Cubic Mg3Ag2Se4 from first principles

This crystal was derived from Mg3Ag2Te4 (P-43m; itself a randomly generated crystal) by replacing Te by Se.

PBEsol: plane-wave DFT (VASP), gave the structure
HSE06@PBE: hybrid DFT (GPAW), at the PBEsol geometry
PET-OMat-S: machine-learned potential, relaxed for itself
LAK: meta-GGA DFT (VASP), relaxed for itself

Computing times, on virtual CPUs of a shared server
Method | k-points | One run
PBEsol (VASP) | 4×4×4 | not given
LAK (VASP) | 4×4×4 | not given
HSE06@PBE (GPAW) | 2×2×2 | 38 s on 2 CPUs
PET-OMat-S | n/a | under 1 s on 1 CPU
One run is the wall time to compute the 9-atom cell from scratch, at fixed geometry with those k-points, plus any analysis of its bands, orbitals and charges, which differs between methods.

Band gap (eV): PBEsol gives 0.71, HSE06@PBE gives 1.79, LAK gives 1.62
Formation energy (eV/atom): PBEsol gives −0.769, PET-OMat-S gives −0.808
Volume per atom (Å³): PBEsol gives 24.80, PET-OMat-S gives 25.91, LAK gives 26.29
Bulk modulus (GPa): PBEsol gives 51, PET-OMat-S gives 47
Harmonic-mean electron mass (m_e): PBEsol gives 0.080
Harmonic-mean hole mass (m_e): PBEsol gives 0.21
Shear modulus (GPa): PBEsol gives 12, PET-OMat-S gives 12
Debye temperature from elasticity (K): PBEsol gives 190, PET-OMat-S gives 187

In PBEsol the gap is direct; the valence edge is mainly Se p and Ag d; the conduction edge is mainly Ag s and Se s. Local-orbital PBE+D3(BJ) in the program SIESTA disagrees on the Debye temperature from elasticity, giving 113 K.

At 0 K, PBEsol finds no imaginary vibration at the zone centre, though LAK finds it unstable, with imaginary vibration at the zone centre (down to 49i cm⁻¹).

The crystal is cubic (P-43m). Its primitive cell in POSCAR format:
Mg3Ag2Se4
1.0
-6.0658 0 0
0 0 6.0658
0 6.0658 0
Mg Ag Se
3 2 4
Direct
0.5 0 0
0 0.5 0
0 0 0.5
0 0 0
0.5 0.5 0.5
0.2516 0.2516 0.7484
0.7484 0.7484 0.7484
0.2516 0.7484 0.2516
0.7484 0.2516 0.2516